Relaxed structures from a DFT study of Sn on Nb's site at the top of the slip by 1/2[1-11] on (110) in Nb (Im-3m)

They can include metastable forms and reference structures, such as a clean host or a free molecule. Learned potentials proposed many of the starting structures, and made any amorphous part.

A guest at one site (Nb107Sn), relaxed in r2SCAN with the slip held:
108
Lattice="7.6295 -5.3949 0 1.9074 10.7897 0 -1.4305 0 21.1812" pbc="T T T"
Nb 5.72 -4.044 1.067
Nb 1.915 -1.353 1.068
Nb 4.773 -1.351 1.074
Nb 7.62 -1.345 1.081
Nb 3.817 1.342 1.073
Nb 0.951 1.35 1.069
Nb 6.679 1.353 1.086
Nb 2.851 4.045 1.082
Nb 5.718 4.049 1.075
Nb 8.589 4.05 1.074
Nb 1.913 6.743 1.086
Nb 4.768 6.739 1.08
Nb 3.819 -2.702 3.405
Nb 6.673 -2.705 3.429
Nb 0.002 0 3.393
Nb 2.871 -0.013 3.418
Nb 5.724 -0.014 3.425
Nb 1.924 2.725 3.378
Nb 4.765 2.699 3.413
Nb 7.606 2.674 3.381
Nb 0.95 5.399 3.43
Nb 3.811 5.408 3.426
Nb 6.669 5.404 3.418
Nb 2.87 8.098 3.427
Nb 8.529 4.018 5.645
Nb 5.734 -4.04 5.746
Nb 1.902 -1.359 5.742
Nb 4.78 -1.356 5.746
Nb 3.836 1.34 5.723
Nb 1.011 1.379 5.652
Nb 2.854 4.031 5.749
Nb 5.693 4.056 5.727
Nb 4.764 6.749 5.749
Nb 7.635 -1.349 5.761
Nb 6.676 1.367 5.755
Nb 1.901 6.744 5.759
Sn 0.001 -0.013 7.974
Nb 3.819 -2.695 8.096
Nb 6.681 -2.619 8.119
Nb 2.934 -0.072 8.077
Nb 5.763 0.073 8.119
Nb 1.892 2.602 8.094
Nb 4.766 2.704 8.078
Nb 7.643 2.794 8.091
Nb 3.767 5.33 8.117
Nb 0.947 5.398 8.122
Nb 6.609 5.466 8.083
Nb 2.862 8.006 8.104
Nb 1.427 0.05 10.538
Nb 8.103 5.366 10.54
Nb 5.248 -2.729 10.605
Nb 4.281 -0.012 10.601
Nb 7.146 -0.024 10.624
Nb 3.347 2.726 10.594
Nb 6.206 2.661 10.595
Nb 0.477 2.757 10.631
Nb 2.39 5.413 10.623
Nb 5.257 5.392 10.599
Nb 1.429 8.041 10.621
Nb 4.279 8.123 10.595
Nb 6.194 -1.362 12.949
Nb 3.327 -1.34 12.926
Nb -0.485 1.333 12.924
Nb 5.243 1.346 12.936
Nb 2.389 1.352 12.938
Nb 4.304 4.046 12.934
Nb 7.148 4.043 12.939
Nb 6.202 6.738 12.931
Nb 3.342 6.758 12.949
Nb 2.384 9.459 12.919
Nb 1.435 4.046 12.955
Nb 0.479 6.739 12.957
Nb 5.241 -2.701 15.248
Nb 1.426 0.003 15.248
Nb 4.293 0.003 15.246
Nb 5.245 5.394 15.248
Nb 8.107 5.394 15.248
Nb 4.283 8.099 15.247
Nb 7.153 -0.003 15.263
Nb 0.478 2.693 15.251
Nb 3.346 2.694 15.253
Nb 6.204 2.699 15.254
Nb 2.383 5.391 15.261
Nb 1.432 8.097 15.254
Nb 3.339 -1.346 17.582
Nb 6.195 -1.345 17.593
Nb 2.386 1.35 17.59
Nb -0.476 1.35 17.592
Nb 5.247 1.352 17.597
Nb 1.425 4.044 17.597
Nb 4.292 4.044 17.599
Nb 7.154 4.044 17.594
Nb 0.477 6.743 17.602
Nb 3.337 6.74 17.595
Nb 6.199 6.741 17.587
Nb 2.386 9.44 17.591
Nb 5.243 -2.695 19.914
Nb 1.432 0 19.914
Nb 4.287 -0.002 19.924
Nb 7.149 0.002 19.926
Nb 0.473 2.699 19.923
Nb 3.336 2.696 19.926
Nb 6.203 2.7 19.929
Nb 2.385 5.397 19.93
Nb 5.246 5.392 19.92
Nb 8.108 5.394 19.92
Nb 1.436 8.091 19.923
Nb 4.292 8.089 19.921

A guest at one site (Nb107Sn), relaxed in r2SCAN with the slip held:
108
Lattice="7.6295 -5.3949 0 1.9074 10.7897 0 -1.4305 0 21.1812" pbc="T T T"
Nb 8.571 4.024 1.041
Nb 2.873 4.068 1.037
Nb 5.729 -4.043 1.09
Nb 7.624 -1.351 1.082
Nb 1.915 -1.347 1.089
Nb 4.768 -1.35 1.058
Nb 0.957 1.349 1.073
Nb 3.806 1.344 1.085
Nb 6.671 1.35 1.074
Nb 5.72 4.048 1.078
Nb 1.908 6.743 1.074
Nb 4.772 6.744 1.076
Nb 1.927 2.735 3.347
Nb 3.819 -2.696 3.421
Nb 6.689 -2.707 3.431
Nb -0.022 -0.039 3.351
Nb 2.848 0.012 3.433
Nb 5.718 -0.003 3.418
Nb 4.772 2.699 3.411
Nb 7.637 2.71 3.423
Nb 0.95 5.397 3.405
Nb 3.807 5.385 3.42
Nb 6.673 5.392 3.414
Nb 2.864 8.091 3.41
Nb 1.938 -1.407 5.738
Nb 4.769 -1.348 5.738
Nb 7.595 -1.291 5.739
Nb 3.891 1.347 5.743
Sn 0.956 1.353 5.742
Nb 6.704 1.375 5.738
Nb 5.723 4.047 5.737
Nb 1.909 6.741 5.734
Nb 4.741 6.716 5.74
Nb 5.646 -4.043 5.751
Nb 2.838 4.005 5.75
Nb 8.604 4.084 5.756
Nb 3.822 -2.68 8.078
Nb 6.689 -2.703 8.083
Nb -0.013 -0.069 8.144
Nb 2.846 0.004 8.076
Nb 5.717 -0.011 8.073
Nb 4.777 2.699 8.099
Nb 7.638 2.703 8.076
Nb 0.948 5.405 8.098
Nb 3.806 5.391 8.078
Nb 6.665 5.398 8.103
Nb 2.867 8.078 8.094
Nb 1.922 2.76 8.151
Nb 5.244 -2.698 10.585
Nb 1.425 -0.007 10.586
Nb 4.291 0.003 10.578
Nb 7.146 -0.001 10.59
Nb 0.474 2.706 10.593
Nb 3.358 2.699 10.63
Nb 6.201 2.696 10.59
Nb 2.389 5.384 10.59
Nb 5.249 5.394 10.59
Nb 8.088 5.397 10.63
Nb 1.427 8.098 10.587
Nb 4.299 8.093 10.589
Nb 3.339 -1.348 12.931
Nb 6.195 -1.342 12.934
Nb 2.377 1.339 12.945
Nb 5.239 1.348 12.935
Nb -0.476 1.356 12.946
Nb 1.429 4.047 12.933
Nb 7.154 4.041 12.943
Nb 4.293 4.052 12.944
Nb 0.478 6.742 12.931
Nb 3.341 6.742 12.932
Nb 6.205 6.747 12.94
Nb 2.387 9.436 12.936
Nb 4.289 0.001 15.25
Nb 7.148 0.007 15.243
Nb 2.382 5.394 15.247
Nb 4.294 8.088 15.246
Nb 5.244 -2.694 15.253
Nb 1.431 -0.006 15.252
Nb 0.474 2.702 15.251
Nb 3.337 2.698 15.252
Nb 6.2 2.699 15.252
Nb 5.247 5.395 15.255
Nb 8.111 5.394 15.253
Nb 1.434 8.087 15.252
Nb 3.339 -1.349 17.593
Nb 6.199 -1.346 17.582
Nb -0.479 1.346 17.593
Nb 5.24 1.345 17.592
Nb 2.382 1.351 17.584
Nb 1.427 4.049 17.587
Nb 4.291 4.049 17.59
Nb 7.155 4.044 17.592
Nb 0.477 6.741 17.583
Nb 3.343 6.748 17.592
Nb 6.201 6.745 17.59
Nb 2.387 9.434 17.59
Nb 5.247 -2.698 19.92
Nb 1.434 -0.001 19.918
Nb 4.289 0.001 19.922
Nb 7.144 -0.001 19.92
Nb 0.477 2.697 19.915
Nb 3.337 2.696 19.921
Nb 6.199 2.701 19.922
Nb 2.382 5.392 19.922
Nb 5.246 5.401 19.923
Nb 8.109 5.393 19.92
Nb 1.433 8.089 19.925
Nb 4.293 8.093 19.927

A guest at one site (Nb107Sn), relaxed in r2SCAN with the slip held:
108
Lattice="7.6295 -5.3949 0 1.9074 10.7897 0 -1.4305 0 21.1812" pbc="T T T"
Nb 0.984 1.383 1.003
Nb 8.554 4.009 1.005
Nb 5.739 -4.051 1.086
Nb 4.766 -1.353 1.079
Nb 1.895 -1.346 1.086
Nb 7.627 -1.344 1.068
Nb 3.819 1.343 1.069
Nb 6.678 1.36 1.082
Nb 2.855 4.039 1.082
Nb 5.717 4.052 1.075
Nb 1.907 6.74 1.072
Nb 4.772 6.749 1.083
Nb 3.815 -2.699 3.418
Nb 6.663 -2.624 3.418
Sn -0.002 -0.002 3.399
Nb 2.934 -0.003 3.414
Nb 5.746 0.029 3.424
Nb 1.901 2.677 3.421
Nb 4.769 2.697 3.429
Nb 7.635 2.719 3.426
Nb 0.953 5.397 3.429
Nb 3.79 5.368 3.424
Nb 6.602 5.395 3.423
Nb 2.877 8.02 3.424
Nb 5.733 -4.053 5.729
Nb 4.78 -1.356 5.733
Nb 1.897 -1.343 5.734
Nb 6.68 1.359 5.747
Nb 2.855 4.035 5.746
Nb 4.758 6.749 5.736
Nb 7.639 -1.355 5.755
Nb 3.824 1.34 5.752
Nb 0.984 1.375 5.796
Nb 8.555 4.022 5.803
Nb 5.711 4.054 5.756
Nb 1.898 6.751 5.76
Nb 3.817 -2.697 8.091
Nb 6.688 -2.71 8.081
Nb 0.001 -0.002 8.088
Nb 2.867 -0.026 8.07
Nb 5.731 -0.01 8.09
Nb 1.939 2.69 8.13
Nb 4.768 2.696 8.097
Nb 7.595 2.71 8.131
Nb 0.951 5.397 8.097
Nb 3.809 5.404 8.091
Nb 6.671 5.422 8.072
Nb 2.847 8.1 8.081
Nb 5.242 -2.701 10.582
Nb 1.425 0.012 10.587
Nb 4.281 0.006 10.581
Nb 7.149 -0.008 10.598
Nb 0.466 2.703 10.598
Nb 3.339 2.712 10.604
Nb 6.203 2.679 10.604
Nb 2.388 5.4 10.595
Nb 5.255 5.387 10.583
Nb 8.109 5.386 10.588
Nb 1.444 8.09 10.601
Nb 4.29 8.097 10.578
Nb 3.334 -1.344 12.926
Nb 6.191 -1.344 12.932
Nb -0.483 1.35 12.933
Nb 2.378 1.35 12.932
Nb 5.245 1.352 12.932
Nb 1.428 4.044 12.94
Nb 4.293 4.047 12.934
Nb 7.162 4.043 12.937
Nb 0.483 6.738 12.942
Nb 3.344 6.741 12.93
Nb 6.198 6.743 12.929
Nb 2.39 9.44 12.932
Nb 5.24 -2.689 15.24
Nb 1.428 0.002 15.239
Nb 4.284 0.005 15.244
Nb 7.151 0.002 15.25
Nb 0.47 2.701 15.246
Nb 3.337 2.699 15.246
Nb 5.249 5.391 15.243
Nb 8.107 5.393 15.246
Nb 1.437 8.083 15.247
Nb 4.293 8.089 15.245
Nb 6.206 2.698 15.252
Nb 2.389 5.389 15.256
Nb 3.338 -1.347 17.585
Nb 6.187 -1.346 17.592
Nb -0.478 1.347 17.577
Nb 2.383 1.342 17.588
Nb 5.245 1.359 17.595
Nb 1.423 4.037 17.596
Nb 7.158 4.049 17.587
Nb 4.292 4.056 17.593
Nb 0.482 6.742 17.596
Nb 3.342 6.74 17.591
Nb 6.2 6.748 17.579
Nb 2.389 9.433 17.58
Nb 5.241 -2.701 19.928
Nb 1.428 -0.013 19.926
Nb 4.286 0.003 19.927
Nb 7.147 0.002 19.923
Nb 0.491 2.714 19.882
Nb 3.335 2.699 19.92
Nb 6.182 2.684 19.884
Nb 2.384 5.394 19.93
Nb 5.252 5.406 19.933
Nb 8.112 5.394 19.912
Nb 1.439 8.093 19.932
Nb 4.294 8.089 19.908

A guest at one site (Nb107Sn), relaxed in r2SCAN with the slip held:
108
Lattice="7.6295 -5.3949 0 1.9074 10.7897 0 -1.4305 0 21.1812" pbc="T T T"
Nb 5.64 -4.04 1.081
Nb 4.768 -1.347 1.082
Nb 7.607 -1.27 1.076
Sn 0.954 1.349 1.085
Nb 3.897 1.345 1.074
Nb 6.702 1.38 1.082
Nb 2.848 4.021 1.079
Nb 5.724 4.046 1.079
Nb 8.597 4.07 1.081
Nb 1.907 6.741 1.079
Nb 4.743 6.712 1.081
Nb 3.836 9.361 1.078
Nb 3.815 -2.691 3.425
Nb 6.686 -2.704 3.414
Nb 2.848 0.008 3.411
Nb 5.721 -0.004 3.422
Nb 4.775 2.697 3.431
Nb 7.637 2.705 3.424
Nb 0.951 5.394 3.434
Nb 3.809 5.386 3.421
Nb 6.673 5.4 3.435
Nb 2.862 8.089 3.436
Nb -0.028 -0.031 3.488
Nb 1.934 2.727 3.491
Nb 5.725 -4.039 5.737
Nb 7.621 -1.355 5.736
Nb 1.913 -1.344 5.737
Nb 0.951 1.349 5.749
Nb 3.815 1.346 5.732
Nb 6.673 1.348 5.74
Nb 5.724 4.048 5.75
Nb 1.907 6.741 5.747
Nb 4.772 6.743 5.741
Nb 4.767 -1.349 5.76
Nb 8.572 4.03 5.782
Nb 2.874 4.062 5.779
Nb 3.816 -2.695 8.092
Nb 6.677 -2.698 8.094
Nb 0.004 -0.006 8.095
Nb 2.862 0.001 8.089
Nb 5.716 -0.001 8.09
Nb 1.907 2.702 8.093
Nb 4.769 2.696 8.089
Nb 7.632 2.706 8.087
Nb 0.94 5.4 8.087
Nb 3.813 5.388 8.087
Nb 6.676 5.395 8.091
Nb 2.874 8.087 8.087
Nb 5.245 -2.695 10.59
Nb 1.431 -0.001 10.591
Nb 4.287 -0.001 10.59
Nb 7.151 0.002 10.586
Nb 0.475 2.702 10.59
Nb 3.34 2.697 10.589
Nb 6.198 2.697 10.588
Nb 2.386 5.395 10.585
Nb 5.248 5.394 10.589
Nb 8.109 5.395 10.593
Nb 1.43 8.091 10.587
Nb 4.291 8.087 10.587
Nb 3.337 -1.349 12.933
Nb 6.199 -1.347 12.927
Nb -0.478 1.349 12.935
Nb 5.241 1.347 12.93
Nb 2.382 1.35 12.925
Nb 1.43 4.048 12.927
Nb 4.292 4.047 12.928
Nb 7.155 4.043 12.932
Nb 0.476 6.742 12.926
Nb 3.342 6.747 12.932
Nb 6.201 6.743 12.927
Nb 2.384 9.439 12.928
Nb 5.246 -2.698 15.243
Nb 1.432 -0.002 15.24
Nb 4.291 0.001 15.243
Nb 7.144 0 15.244
Nb 0.477 2.699 15.239
Nb 3.338 2.695 15.244
Nb 6.199 2.702 15.247
Nb 2.382 5.391 15.245
Nb 5.246 5.401 15.245
Nb 8.109 5.394 15.244
Nb 1.435 8.09 15.246
Nb 4.293 8.091 15.246
Nb 1.443 4.065 17.547
Nb 6.193 -1.352 17.598
Nb 3.34 -1.35 17.571
Nb -0.472 1.348 17.584
Nb 2.378 1.34 17.598
Nb 5.238 1.351 17.589
Nb 4.289 4.047 17.582
Nb 7.139 4.026 17.551
Nb 0.475 6.744 17.582
Nb 3.34 6.744 17.589
Nb 6.206 6.75 17.6
Nb 2.393 9.445 17.597
Nb 5.258 -2.704 19.936
Nb 1.42 0.005 19.936
Nb 4.29 -0.005 19.924
Nb 7.151 0.003 19.908
Nb 0.504 2.727 19.857
Nb 3.341 2.694 19.911
Nb 6.202 2.707 19.926
Nb 2.379 5.388 19.923
Nb 5.24 5.398 19.914
Nb 8.079 5.362 19.856
Nb 1.431 8.092 19.91
Nb 4.295 8.098 19.926

A guest at one site (Nb107Sn), relaxed in r2SCAN with the slip held:
108
Lattice="7.6295 -5.3949 0 1.9074 10.7897 0 -1.4305 0 21.1812" pbc="T T T"
Nb 5.725 -4.04 1.084
Nb 1.879 -1.379 1.147
Nb 7.626 -1.357 1.078
Nb 4.755 -1.342 1.068
Nb 0.967 1.344 1.066
Nb 6.682 1.343 1.092
Nb 3.845 1.382 1.149
Nb 5.715 4.033 1.082
Nb 8.577 4.05 1.095
Nb 2.858 4.05 1.092
Nb 4.77 6.742 1.097
Nb 1.914 6.754 1.083
Nb 3.819 -2.692 3.418
Nb 6.676 -2.699 3.441
Nb 0.005 0.008 3.418
Nb 2.858 0 3.43
Nb 5.716 -0.009 3.415
Nb 1.902 2.695 3.416
Nb 7.631 2.695 3.433
Nb 0.951 5.395 3.423
Nb 3.816 5.396 3.429
Nb 6.68 5.394 3.426
Nb 4.78 2.715 3.461
Nb 2.85 8.076 3.463
Nb 5.723 -4.049 5.746
Nb 1.908 -1.347 5.75
Nb 4.768 -1.35 5.745
Nb 7.628 -1.349 5.742
Nb 3.812 1.348 5.747
Nb 6.675 1.342 5.743
Nb 0.95 1.351 5.747
Nb 2.856 4.048 5.741
Nb 5.722 4.042 5.742
Nb 8.582 4.049 5.747
Nb 1.911 6.748 5.743
Nb 4.778 6.745 5.744
Nb 3.817 -2.698 8.09
Nb 6.675 -2.698 8.083
Nb 0.002 -0.003 8.092
Nb 2.861 0.002 8.085
Nb 5.722 0.004 8.086
Nb 1.904 2.701 8.087
Nb 4.764 2.696 8.085
Nb 7.628 2.696 8.09
Nb 0.952 5.395 8.083
Nb 3.817 5.395 8.089
Nb 6.679 5.393 8.088
Nb 2.863 8.091 8.086
Nb 5.246 -2.697 10.587
Nb 1.431 -0.002 10.586
Nb 4.289 0.003 10.579
Nb 7.149 0.002 10.583
Nb 0.475 2.698 10.581
Nb 3.336 2.699 10.584
Nb 6.201 2.699 10.581
Nb 2.382 5.394 10.582
Nb 5.246 5.395 10.588
Nb 8.106 5.391 10.585
Nb 1.435 8.093 10.586
Nb 4.295 8.089 10.584
Nb 3.341 -1.351 12.924
Nb 6.198 -1.346 12.925
Nb -0.476 1.35 12.926
Nb 2.383 1.347 12.921
Nb 5.246 1.346 12.924
Nb 1.42 4.045 12.927
Nb 4.288 4.042 12.928
Nb 7.153 4.053 12.928
Nb 0.477 6.748 12.929
Nb 3.343 6.742 12.93
Nb 6.201 6.744 12.929
Nb 2.387 9.441 12.924
Nb 5.245 -2.696 15.23
Nb 1.434 0 15.241
Nb 7.148 0.001 15.245
Nb 3.349 2.713 15.208
Nb 6.198 2.7 15.237
Nb 2.383 5.394 15.241
Nb 5.248 5.395 15.248
Nb 1.419 8.075 15.21
Nb 4.287 -0.008 15.253
Nb 0.472 2.692 15.253
Nb 8.112 5.403 15.256
Nb 4.297 8.095 15.255
Nb 2.413 1.379 17.524
Nb 2.354 9.408 17.522
Nb 6.196 -1.355 17.587
Nb 3.325 -1.344 17.605
Nb -0.463 1.342 17.602
Nb 5.252 1.345 17.576
Nb 1.429 4.048 17.574
Nb 4.285 4.035 17.588
Nb 7.147 4.052 17.579
Nb 3.341 6.74 17.579
Nb 0.484 6.756 17.589
Nb 6.202 6.752 17.592
Nb 5.245 -2.697 19.926
Sn 1.431 0 19.926
Nb 4.376 -0.001 19.923
Nb 7.179 0.031 19.923
Nb 3.325 2.672 19.923
Nb 6.199 2.697 19.926
Nb 0.455 2.779 19.925
Nb 2.384 5.395 19.926
Nb 5.219 5.364 19.929
Nb 8.022 5.396 19.929
Nb 4.314 8.011 19.927
Nb 1.443 8.118 19.929
